Relaxed crystal structures

(NH4)2PtCl6 (Fm-3m), relaxed in r2SCAN+rVV10:
{"group": "Fm-3m", "cell": {"a": 9.717}, "sites": [["N", "8c", 0.25, 0.25, 0.25], ["H", "32f", 0.3109, 0.3109, 0.3109], ["Pt", "4a", 0, 0, 0], ["Cl", "24e", 0.2398, 0, 0]]}

ZnHfN2 (Pna21), relaxed in r2SCAN+rVV10:
{"group": "Pna2_1", "cell": {"a": 5.968, "b": 6.778, "c": 5.257}, "sites": [["Zn", "4a", 0.0836, 0.6249, 0], ["Hf", "4a", 0.0943, 0.1265, -0.0019], ["N", "4a", 0.0805, 0.1211, 0.3895], ["N", "4a", 0.0758, 0.6262, 0.3888]]}

Ba2Si5N8 (Pmn21), relaxed in r2SCAN+rVV10:
{"group": "Pmn2_1", "cell": {"a": 5.771, "b": 6.953, "c": 9.366}, "sites": [["Ba", "2a", 0, 0.1201, 0], ["Ba", "2a", 0, 0.1453, 0.367], ["Si", "2a", 0, 0.5803, 0.9071], ["Si", "2a", 0, 0.6006, 0.4712], ["Si", "2a", 0, 0.9479, 0.69], ["Si", "4b", 0.2491, 0.6635, 0.1886], ["N", "2a", 0, 0.4241, 0.6032], ["N", "2a", 0, 0.5803, 0.0974], ["N", "2a", 0, 0.8015, 0.8385], ["N", "2a", 0, 0.8252, 0.532], ["N", "4b", 0.2391, 0.0948, 0.6981], ["N", "4b", 0.2468, 0.5539, 0.3611]]}
